Relaxed structures: P63/mmc NiSb(10-11) on P-6m2 WN(10-10)

1 cell of NiSb(10-11) on 3 of WN(10-10), with [1-210] along [1-21-3]; the film is strained by +3.7% and −0.9% in the plane and −0.9% along its normal. The learned potential PET-MAD placed the film on the substrate, for up to three pairs of terminations. DFT then relaxed up to 6 Å on each side of the interface, with the rest of the substrate held and the rest of the film rigid, and the same atoms of each slab alone.

The interface (15 N, 10 Ni, 10 Sb and 15 W atoms), relaxed in r2SCAN+rVV10:
50
Lattice="2.8449 2.8878 0 -5.6898 2.8878 0 0 0 38.4" pbc="T T F"
W -2.844 2.885 6.847
W 0 2.885 6.847
W -2.845 5.773 6.847
N -1.422 1.442 7.559
N -4.266 4.33 7.559
N -1.422 4.33 7.559
W -4.269 2.886 9.213
W -1.424 2.886 9.213
W 1.421 2.886 9.213
N -2.845 1.445 10.057
N 0 1.445 10.057
N -2.845 4.333 10.057
W 0 0 11.691
W -2.845 2.888 11.691
W 0 2.888 11.691
N -1.422 1.444 12.513
N 1.422 1.444 12.513
N -1.422 4.332 12.513
W -4.285 2.886 14.181
W -1.44 2.886 14.159
W 1.417 2.892 14.168
N -0.005 1.471 14.929
N -2.863 4.322 14.942
N -0.022 4.315 14.926
W -2.861 2.866 16.606
W -0.036 2.894 16.601
W 2.813 2.894 16.608
N -1.444 1.448 17.292
N -4.269 4.326 17.322
N -1.481 4.317 17.334
Ni -3.024 4.37 18.816
Sb 0.941 3.141 20.01
Ni -1.644 2.87 20.318
Sb -4.203 2.612 20.372
Ni -0.145 1.358 21.604
Sb -1.756 3.002 22.826
Ni -4.347 2.734 22.982
Sb 1.593 2.477 23.171
Ni -0.018 4.11 24.397
Sb -4.482 2.871 25.583
Ni 1.462 2.608 25.795
Sb -1.129 2.345 26.007
Ni -2.751 3.998 27.166
Sb 1.328 2.743 28.424
Ni -1.279 2.501 28.59
Sb -3.852 2.223 28.744
Ni 0.192 1 29.979
Ni -3.949 2.335 31.181
Sb -1.438 2.702 31.206
Sb -3.653 4.898 31.592

The strained slab of P63/mmc NiSb(10-11) alone (10 Ni and 10 Sb atoms), relaxed in r2SCAN+rVV10:
20
Lattice="2.8449 2.8878 0 -5.6898 2.8878 0 0 0 25.6" pbc="T T F"
Ni -3.408 4.417 6.602
Sb 0.685 3.21 7.327
Sb -4.393 2.542 7.77
Ni -1.828 2.852 7.753
Ni -0.331 1.345 9.021
Sb -1.923 2.978 10.253
Ni -4.519 2.717 10.37
Sb 1.414 2.463 10.565
Ni -0.19 4.106 11.792
Sb -4.653 2.867 12.978
Ni 1.291 2.603 13.19
Sb -1.301 2.341 13.401
Ni -2.922 3.993 14.561
Sb 1.157 2.738 15.819
Ni -1.45 2.497 15.985
Sb -4.024 2.218 16.138
Ni 0.02 0.995 17.374
Ni -4.121 2.33 18.576
Sb -1.61 2.697 18.6
Sb 1.865 2.006 18.987

The interface (15 N, 10 Ni, 10 Sb and 15 W atoms), relaxed in r2SCAN+rVV10:
50
Lattice="2.8449 2.8878 0 -5.6898 2.8878 0 0 0 38.4" pbc="T T F"
W -2.844 2.885 6.7
W 0 2.885 6.7
W -2.845 5.773 6.7
N -1.422 1.442 7.411
N -4.266 4.33 7.411
N -1.422 4.33 7.411
W -4.269 2.886 9.066
W -1.424 2.886 9.066
W 1.421 2.886 9.066
N -2.845 1.445 9.91
N 0 1.445 9.91
N -2.845 4.333 9.91
W 0 0 11.544
W -2.845 2.888 11.544
W 0 2.888 11.544
N -1.422 1.444 12.365
N 1.422 1.444 12.365
N -1.422 4.332 12.365
W -4.269 2.884 14.014
W -1.418 2.887 14.01
W 1.424 2.886 14.009
N -2.841 1.45 14.79
N 0.003 1.448 14.774
N -2.846 4.314 14.791
W -2.836 2.876 16.52
W -0.003 2.888 16.468
W -2.845 5.771 16.476
N -1.411 1.427 17.121
N 1.413 1.456 17.102
N -1.425 4.327 17.127
Sb -3.142 3.183 19.462
Sb 0.32 2.525 19.755
Ni -2.834 5.748 19.762
Ni -1.268 4.173 20.957
Sb -0.06 0.09 22.237
Ni 0.198 2.704 22.4
Sb -2.395 2.429 22.577
Ni -3.996 4.081 23.811
Sb 0.067 2.85 24.98
Ni -2.524 2.587 25.192
Sb -2.27 5.212 25.404
Ni -1.044 1.085 26.591
Sb -2.656 2.725 27.8
Ni -2.405 5.356 27.989
Sb 0.69 2.209 28.136
Ni -0.927 3.851 29.356
Ni 0.562 2.348 30.642
Sb -2.561 5.537 30.58
Sb -1.949 1.994 31.043
Ni -3.545 3.658 31.769

The strained slab of P63/mmc NiSb(10-11) alone (10 Ni and 10 Sb atoms), relaxed in r2SCAN+rVV10:
20
Lattice="2.8449 2.8878 0 -5.6898 2.8878 0 0 0 25.6" pbc="T T F"
Sb -3.159 3.207 6.591
Sb 0.342 2.506 6.993
Ni -2.841 5.757 7.027
Ni -1.275 4.173 8.18
Sb -0.047 0.052 9.476
Ni 0.209 2.672 9.615
Sb -2.397 2.425 9.754
Ni -3.989 4.05 11.05
Sb 0.071 2.827 12.198
Ni -2.52 2.564 12.41
Sb -2.266 5.189 12.622
Ni -1.04 1.061 13.809
Sb -2.652 2.702 15.018
Ni -2.4 5.333 15.207
Sb 0.694 2.186 15.354
Ni -0.923 3.827 16.574
Sb -2.557 5.514 17.798
Ni 0.566 2.325 17.86
Sb -1.945 1.971 18.261
Ni -3.541 3.635 18.987
